Relaxed structures from a DFT study of Mg on Si's site at the 90° Shockley partial in Si (Fd-3m)

They can include metastable forms and reference structures, such as a clean host or a free molecule. Learned potentials proposed many of the starting structures, and made any amorphous part.

The defect in the dipole's cell (MgSi575), relaxed in r2SCAN:
576
Lattice="18.8602 -18.9094 0.0129 21.0645 18.9094 -0.0214 0 0 15.3992" pbc="T T T"
Si 21.816 -15.345 0.013
Si 21.732 -12.988 0.011
Si 17.278 -12.205 0.01
Si 23.918 -12.16 0.013
Si 10.545 -9.86 0.01
Si 17.26 -9.838 0.01
Si 23.902 -9.818 0.013
Si 19.49 -9.051 0.012
Si 19.532 -6.691 0.014
Si 26.139 -6.7 0.014
Si 28.353 -5.953 0.04
Si 8.259 -5.875 0.005
Si 15.077 -5.896 0.006
Si 21.764 -5.897 0.014
Si 15.181 -3.53 0.007
Si 21.883 -3.54 0.015
Si 17.459 -2.76 0.01
Si 3.671 -2.749 0.011
Si 24.124 -2.746 0.011
Si 17.76 -0.412 0.018
Si 1.062 0.4 0.012
Si 20.003 0.395 0.004
Si 20.268 2.746 0.013
Si 26.987 2.724 0.008
Si 33.968 2.707 -0.005
Si 7.333 2.792 0.001
Si 13.745 2.889 0.02
Si 22.515 3.546 0.015
Si 36.191 3.541 -0.012
Si 15.957 3.593 0.011
Si 16.018 5.927 0.012
Si 22.619 5.906 0.008
Si 29.342 5.854 0.022
Si 31.593 6.645 -0.007
Si 18.227 6.703 0.006
Si 24.86 6.689 0.012
Si 18.249 9.049 0.004
Si 11.642 9.054 -0.006
Si 24.891 9.055 0.002
Si 13.857 9.788 0.033
Si 20.454 9.848 -0.003
Si 27.125 9.842 0.008
Si 20.42 12.203 -0.009
Si 27.101 12.216 -0.005
Si 16.018 12.92 -0.012
Si 22.626 13 -0.011
Si 22.528 15.358 -0.017
Si 28.413 -3.613 0.073
Si 3.332 -0.392 0.071
Si 7.622 0.43 0.069
Si 29.285 3.459 0.051
Si 13.837 12.112 0.065
Si 30.62 -2.896 0.155
Si 13.353 0.607 0.267
Si 31.064 -0.648 0.754
Si 11.137 0.613 1.257
Si 33.299 -0.612 1.675
Si 11.726 -3.421 1.806
Si 10.576 2.863 1.762
Si 16.3 -16.148 1.921
Si 18.505 -15.346 1.932
Si 18.412 -12.988 1.931
Si 25.019 -12.958 1.924
Si 13.886 -12.253 1.931
Si 20.621 -12.198 1.934
Si 13.891 -9.859 1.925
Si 20.597 -9.841 1.934
Si 27.188 -9.822 1.913
Si 16.134 -9.061 1.937
Si 29.409 -9.109 1.935
Si 9.429 -9.032 1.937
Si 22.807 -9.042 1.939
Si 29.409 -6.791 1.949
Si 16.175 -6.684 1.941
Si 22.842 -6.691 1.941
Si 9.436 -6.627 1.926
Si 18.426 -5.907 1.941
Si 25.058 -5.91 1.937
Si 11.691 -5.819 1.867
Si 25.151 -3.557 1.948
Si 4.828 -3.522 1.939
Si 18.538 -3.544 1.946
Si 33.747 -2.901 1.923
Si 20.793 -2.751 1.939
Si 14.067 -2.702 1.911
Si 21.052 -0.398 1.936
Si 23.316 0.401 1.908
Si 37.654 0.397 1.861
Si 16.974 2.743 1.939
Si 4.064 2.765 1.928
Si 23.61 2.751 1.94
Si 32.706 3.387 1.923
Si 19.198 3.54 1.939
Si 25.892 3.517 1.95
Si 6.218 3.609 1.904
Si 12.712 3.722 1.926
Si 32.708 5.805 1.913
Si 19.3 5.895 1.931
Si 25.977 5.89 1.936
Si 12.735 6.029 1.935
Si 14.955 6.715 1.941
Si 21.521 6.699 1.931
Si 8.339 6.765 1.865
Si 28.261 9.049 1.934
Si 21.556 9.059 1.924
Si 17.156 9.834 1.93
Si 23.777 9.855 1.923
Si 17.12 12.178 1.924
Si 23.753 12.22 1.917
Si 19.307 12.987 1.915
Si 25.974 13.023 1.917
Si 19.203 15.34 1.901
Si 21.386 16.147 1.902
Si 21.042 18.503 1.892
Si 31.605 -6.038 2.019
Si 27.364 -2.786 1.98
Si 7.054 -2.699 1.952
Si 14.538 -0.375 2.013
Si 27.571 -0.422 1.957
Si 4.463 0.418 1.992
Si 16.761 0.391 1.966
Si 30.357 2.645 2.019
Si 28.237 6.652 1.96
Si 14.962 9.039 1.951
Si 31.587 -3.714 2.091
Si 6.779 -0.335 2.103
Si 29.757 0.343 2.38
Si 11.239 -0.341 3.468
Si 34.272 0.346 3.652
Si 9.463 3.68 3.697
Si 15.059 -13.006 3.849
Si 26.09 -9.072 3.846
Si 12.777 -9.025 3.842
Si 12.798 -6.625 3.823
Si 10.664 -2.646 3.754
Si 36.568 -0.417 3.761
Si 1.068 0.406 3.822
Si 33.978 2.709 3.811
Si 13.688 2.776 3.832
Si 36.2 3.537 3.821
Si 9.447 6.004 3.768
Si 31.601 6.646 3.846
Si 18.244 9.026 3.848
Si 24.905 9.078 3.846
Si 20.447 9.836 3.849
Si 27.141 9.89 3.843
Si 20.415 12.194 3.839
Si 27.141 12.276 3.838
Si 22.618 12.992 3.839
Si 22.514 15.349 3.828
Si 18.108 16.145 3.827
Si 19.631 -16.143 3.857
Si 21.819 -15.341 3.864
Si 21.726 -12.991 3.86
Si 17.283 -12.21 3.856
Si 23.92 -12.195 3.859
Si 10.546 -9.859 3.857
Si 23.89 -9.851 3.86
Si 17.264 -9.845 3.857
Si 19.49 -9.059 3.86
Si 19.529 -6.699 3.862
Si 26.097 -6.744 3.861
Si 28.313 -6.045 3.865
Si 15.063 -5.868 3.865
Si 21.754 -5.904 3.865
Si 8.322 -5.791 3.859
Si 28.332 -3.737 3.882
Si 34.822 -3.618 3.869
Si 15.141 -3.492 3.873
Si 21.862 -3.549 3.867
Si 8.31 -3.378 3.851
Si 3.648 -2.757 3.854
Si 24.087 -2.757 3.87
Si 17.439 -2.746 3.874
Si 3.309 -0.4 3.856
Si 17.732 -0.397 3.932
Si 24.293 -0.401 3.866
Si 13.441 0.42 3.909
Si 19.999 0.396 3.892
Si 26.506 0.376 3.853
Si 20.271 2.748 3.866
Si 26.977 2.709 3.897
Si 7.286 2.894 3.856
Si 15.91 3.531 3.862
Si 22.516 3.549 3.862
Si 29.347 5.84 3.906
Si 16.002 5.878 3.858
Si 22.623 5.912 3.855
Si 18.213 6.675 3.856
Si 24.865 6.704 3.853
Si 11.642 6.762 3.857
Si 11.641 9.08 3.865
Si 13.863 9.795 3.877
Si 13.85 12.117 3.905
Si 16.024 12.946 3.855
Si 30.469 -2.882 4.019
Si 29.312 3.438 3.968
Si 7.692 0.604 4.122
Si 29.892 -0.635 4.543
Si 9.899 0.604 5.123
Si 27.701 -0.612 5.588
Si 10.439 2.847 5.63
Si 11.718 -3.428 5.74
Si 33.436 -0.432 5.67
Si 37.687 0.4 5.689
Si 8.352 6.745 5.718
Si 21.089 18.512 5.732
Si 16.29 -16.15 5.773
Si 18.497 -15.353 5.784
Si 18.407 -12.994 5.785
Si 25.016 -12.944 5.798
Si 13.938 -12.199 5.774
Si 20.617 -12.206 5.788
Si 13.917 -9.823 5.766
Si 20.589 -9.85 5.789
Si 27.194 -9.831 5.766
Si 22.797 -9.059 5.785
Si 29.402 -9.073 5.799
Si 9.428 -9.03 5.781
Si 16.154 -9.043 5.781
Si 29.403 -6.75 5.81
Si 16.19 -6.676 5.781
Si 22.825 -6.712 5.792
Si 9.436 -6.631 5.781
Si 31.612 -6.02 5.832
Si 18.437 -5.904 5.788
Si 25.036 -5.943 5.788
Si 11.687 -5.823 5.762
Si 25.101 -3.607 5.798
Si 4.81 -3.539 5.774
Si 18.549 -3.546 5.791
Si 27.31 -2.899 5.792
Si 33.706 -2.801 5.766
Si 7.022 -2.701 5.767
Si 14.032 -2.695 5.824
Si 20.799 -2.749 5.797
Si 21.07 -0.399 5.811
Si 4.293 0.41 5.815
Si 23.301 0.411 5.807
Si 16.962 2.739 5.795
Si 4.064 2.775 5.779
Si 23.598 2.761 5.793
Si 19.194 3.532 5.791
Si 25.867 3.544 5.795
Si 32.85 3.518 5.767
Si 6.225 3.63 5.8
Si 12.655 3.574 5.759
Si 12.702 5.918 5.767
Si 19.298 5.892 5.784
Si 25.966 5.912 5.782
Si 32.781 5.893 5.763
Si 14.923 6.661 5.778
Si 21.523 6.69 5.783
Si 28.212 6.713 5.781
Si 14.951 8.992 5.782
Si 21.555 9.051 5.775
Si 28.249 9.087 5.769
Si 17.15 9.801 5.77
Si 23.776 9.845 5.774
Si 17.132 12.143 5.759
Si 23.746 12.21 5.765
Si 19.31 12.984 5.762
Si 25.966 13.008 5.764
Si 19.222 15.342 5.75
Si 21.403 16.151 5.756
Si 31.585 -3.694 5.886
Si 6.509 -0.369 5.88
Si 16.613 0.398 5.865
Si 30.63 2.692 5.862
Si 14.283 -0.336 5.956
Si 31.268 0.377 6.092
Si 9.806 -0.372 7.311
Si 10.41 -2.677 7.596
Si 36.711 -0.415 7.643
Si 26.776 0.348 7.597
Si 34.509 0.38 7.577
Si 9.458 3.671 7.59
Si 9.437 5.994 7.645
Si 19.623 -16.146 7.714
Si 21.814 -15.346 7.717
Si 15.067 -12.99 7.706
Si 21.73 -12.989 7.714
Si 17.289 -12.197 7.712
Si 23.917 -12.16 7.715
Si 10.552 -9.845 7.707
Si 17.266 -9.832 7.712
Si 23.9 -9.818 7.714
Si 12.79 -9.04 7.692
Si 19.493 -9.048 7.715
Si 26.108 -9.038 7.693
Si 12.823 -6.656 7.674
Si 19.533 -6.687 7.719
Si 26.138 -6.698 7.712
Si 8.258 -5.874 7.705
Si 15.082 -5.89 7.709
Si 21.762 -5.896 7.72
Si 28.351 -5.938 7.733
Si 34.827 -3.653 7.651
Si 28.406 -3.594 7.742
Si 8.183 -3.502 7.695
Si 15.186 -3.526 7.712
Si 21.877 -3.537 7.726
Si 17.466 -2.756 7.72
Si 3.671 -2.749 7.716
Si 24.112 -2.743 7.724
Si 17.773 -0.41 7.738
Si 24.467 -0.398 7.666
Si 1.052 0.399 7.729
Si 20.022 0.393 7.737
Si 20.271 2.745 7.721
Si 27.027 2.716 7.673
Si 34.006 2.717 7.696
Si 7.33 2.792 7.701
Si 13.744 2.888 7.721
Si 22.518 3.543 7.724
Si 29.314 3.523 7.68
Si 15.956 3.593 7.714
Si 36.216 3.553 7.691
Si 16.018 5.926 7.712
Si 22.62 5.904 7.712
Si 29.347 5.895 7.676
Si 11.642 6.733 7.687
Si 18.227 6.703 7.707
Si 24.861 6.688 7.713
Si 31.607 6.667 7.682
Si 18.25 9.049 7.703
Si 11.642 9.055 7.696
Si 24.891 9.056 7.703
Si 13.866 9.767 7.7
Si 20.455 9.849 7.698
Si 27.123 9.848 7.705
Si 13.858 12.083 7.707
Si 20.42 12.205 7.691
Si 27.099 12.22 7.695
Si 16.031 12.919 7.67
Si 22.626 13.002 7.692
Si 22.528 15.361 7.688
Si 18.11 16.13 7.669
Si 3.325 -0.393 7.78
Si 7.617 0.429 7.769
Si 30.621 -2.874 7.85
Si 13.353 0.606 7.969
Si 31.126 -0.594 8.238
Si 11.134 0.613 8.955
Si 33.32 -0.655 9.299
Si 11.725 -3.419 9.506
Si 10.575 2.863 9.461
Si 16.298 -16.148 9.636
Si 18.504 -15.345 9.641
Si 18.413 -12.987 9.637
Si 25.018 -12.958 9.626
Si 13.893 -12.241 9.628
Si 20.623 -12.195 9.638
Si 13.897 -9.85 9.625
Si 20.602 -9.837 9.637
Si 27.186 -9.823 9.614
Si 16.139 -9.054 9.639
Si 29.401 -9.098 9.635
Si 9.431 -9.029 9.636
Si 22.813 -9.034 9.641
Si 29.406 -6.777 9.646
Si 16.181 -6.678 9.645
Si 22.857 -6.681 9.643
Si 9.437 -6.626 9.626
Si 18.433 -5.902 9.647
Si 25.074 -5.892 9.639
Si 11.691 -5.817 9.568
Si 4.828 -3.526 9.644
Si 25.188 -3.535 9.646
Si 33.756 -2.943 9.586
Si 14.067 -2.701 9.613
Si 27.68 -0.399 9.62
Si 23.424 0.389 9.642
Si 37.655 0.397 9.615
Si 16.973 2.748 9.644
Si 23.64 2.745 9.637
Si 4.064 2.764 9.632
Si 30.361 2.76 9.629
Si 32.716 3.414 9.599
Si 19.198 3.543 9.643
Si 25.924 3.5 9.628
Si 6.217 3.609 9.606
Si 12.71 3.723 9.625
Si 32.718 5.825 9.605
Si 19.3 5.898 9.634
Si 25.991 5.878 9.626
Si 12.733 6.03 9.634
Si 14.952 6.722 9.637
Si 21.522 6.699 9.633
Si 28.246 6.656 9.639
Si 8.337 6.764 9.566
Si 14.957 9.047 9.642
Si 21.555 9.059 9.626
Si 28.263 9.05 9.627
Si 17.153 9.836 9.626
Si 23.778 9.854 9.625
Si 17.116 12.179 9.619
Si 23.752 12.218 9.62
Si 19.304 12.985 9.616
Si 25.975 13.019 9.622
Si 19.202 15.336 9.603
Si 21.385 16.146 9.611
Si 21.043 18.502 9.629
Si 31.633 -6.123 9.654
Si 31.626 -3.835 9.716
Si 18.55 -3.538 9.656
Si 27.41 -2.756 9.671
Si 7.053 -2.7 9.653
Si 20.81 -2.745 9.656
Si 14.538 -0.374 9.716
Si 21.122 -0.398 9.66
Si 4.462 0.418 9.698
Si 16.759 0.396 9.673
Si 6.778 -0.336 9.805
Si 29.826 0.5 9.781
Si 11.236 -0.341 11.165
Si 34.144 0.301 11.393
Si 9.463 3.68 11.396
Si 26.102 -9.051 11.546
Si 12.777 -9.024 11.542
Si 12.798 -6.625 11.524
Si 10.662 -2.646 11.454
Mg 31.267 -0.532 11.514
Si 36.505 -0.446 11.491
Si 1.076 0.407 11.541
Si 33.927 2.683 11.514
Si 13.686 2.778 11.531
Si 36.166 3.518 11.525
Si 9.447 6.003 11.467
Si 31.6 6.648 11.541
Si 24.875 6.694 11.546
Si 18.238 9.032 11.549
Si 24.909 9.07 11.544
Si 27.147 9.874 11.548
Si 20.41 12.193 11.542
Si 27.144 12.264 11.541
Si 22.615 12.989 11.542
Si 22.51 15.345 11.534
Si 18.093 16.129 11.53
Si 19.633 -16.141 11.563
Si 21.821 -15.336 11.567
Si 15.042 -13.019 11.551
Si 21.731 -12.984 11.562
Si 17.272 -12.218 11.559
Si 23.925 -12.185 11.56
Si 10.548 -9.858 11.557
Si 17.262 -9.849 11.559
Si 23.902 -9.838 11.561
Si 19.492 -9.056 11.562
Si 19.543 -6.695 11.565
Si 26.131 -6.716 11.56
Si 28.338 -5.973 11.568
Si 15.063 -5.868 11.566
Si 21.774 -5.892 11.568
Si 8.322 -5.795 11.56
Si 28.432 -3.648 11.572
Si 34.805 -3.632 11.557
Si 15.141 -3.491 11.574
Si 21.904 -3.536 11.575
Si 8.31 -3.381 11.551
Si 30.626 -2.974 11.619
Si 3.646 -2.76 11.559
Si 17.439 -2.744 11.575
Si 24.147 -2.738 11.58
Si 3.314 -0.402 11.567
Si 17.742 -0.396 11.631
Si 24.482 -0.395 11.608
Si 13.435 0.422 11.606
Si 20.017 0.396 11.588
Si 26.784 0.371 11.633
Si 20.282 2.748 11.564
Si 27.014 2.727 11.588
Si 7.288 2.893 11.556
Si 15.905 3.543 11.563
Si 22.531 3.544 11.556
Si 29.314 3.467 11.627
Si 15.996 5.893 11.562
Si 22.631 5.908 11.552
Si 29.349 5.855 11.594
Si 18.209 6.682 11.556
Si 11.64 6.764 11.555
Si 11.638 9.083 11.562
Si 13.861 9.792 11.577
Si 20.444 9.837 11.55
Si 13.84 12.11 11.6
Si 16.014 12.935 11.554
Si 7.697 0.604 11.821
Si 9.902 0.605 12.823
Si 10.441 2.848 13.329
Si 11.715 -3.43 13.439
Si 33.175 -0.531 13.432
Si 37.649 0.392 13.389
Si 8.353 6.744 13.417
Si 21.068 18.508 13.434
Si 16.273 -16.155 13.471
Si 18.487 -15.354 13.483
Si 18.406 -12.992 13.485
Si 25.018 -12.944 13.497
Si 13.904 -12.232 13.475
Si 20.619 -12.198 13.487
Si 13.901 -9.846 13.465
Si 20.601 -9.838 13.488
Si 27.194 -9.833 13.464
Si 16.142 -9.057 13.48
Si 29.398 -9.072 13.496
Si 9.428 -9.038 13.483
Si 22.814 -9.035 13.484
Si 29.399 -6.75 13.506
Si 16.185 -6.686 13.479
Si 22.864 -6.679 13.491
Si 9.435 -6.637 13.481
Si 18.435 -5.908 13.485
Si 25.087 -5.888 13.488
Si 11.685 -5.827 13.462
Si 4.813 -3.544 13.474
Si 18.553 -3.549 13.485
Si 25.218 -3.531 13.5
Si 33.688 -2.851 13.477
Si 27.468 -2.779 13.511
Si 7.024 -2.703 13.467
Si 14.027 -2.696 13.521
Si 20.808 -2.749 13.489
Si 28.024 -0.468 13.522
Si 21.099 -0.4 13.497
Si 4.307 0.412 13.514
Si 23.345 0.406 13.486
Si 16.961 2.742 13.489
Si 4.07 2.776 13.478
Si 23.611 2.758 13.49
Si 32.774 3.446 13.475
Si 19.195 3.535 13.483
Si 25.88 3.541 13.49
Si 6.228 3.631 13.499
Si 12.656 3.576 13.458
Si 32.737 5.845 13.464
Si 12.701 5.92 13.466
Si 19.298 5.894 13.48
Si 25.97 5.907 13.483
Si 14.917 6.678 13.487
Si 21.524 6.69 13.477
Si 28.223 6.682 13.499
Si 14.94 9.014 13.499
Si 21.555 9.05 13.472
Si 28.255 9.065 13.48
Si 17.144 9.806 13.475
Si 23.779 9.841 13.47
Si 17.118 12.147 13.467
Si 23.748 12.205 13.463
Si 19.3 12.981 13.465
Si 25.968 13.003 13.464
Si 19.204 15.337 13.457
Si 21.389 16.148 13.458
Si 31.613 -6.058 13.558
Si 31.575 -3.753 13.574
Si 6.518 -0.37 13.58
Si 16.603 0.401 13.553
Si 30.505 2.646 13.565
Si 14.276 -0.336 13.651
Si 30.538 0.282 14.02
Si 9.81 -0.372 15.011
Si 10.411 -2.678 15.296
Si 36.623 -0.426 15.312
Si 26.734 0.368 15.343
Si 34.369 0.363 15.253
Si 9.46 3.672 15.29
Si 9.438 5.994 15.344
Si 19.625 -16.146 15.407
Si 15.052 -13.002 15.404
Si 12.782 -9.051 15.392
Si 26.109 -9.04 15.39
Si 12.819 -6.664 15.372
Si 34.801 -3.654 15.383
Si 8.185 -3.503 15.394
Si 24.437 -0.4 15.386
Si 11.644 6.732 15.386
Si 18.087 16.128 15.374
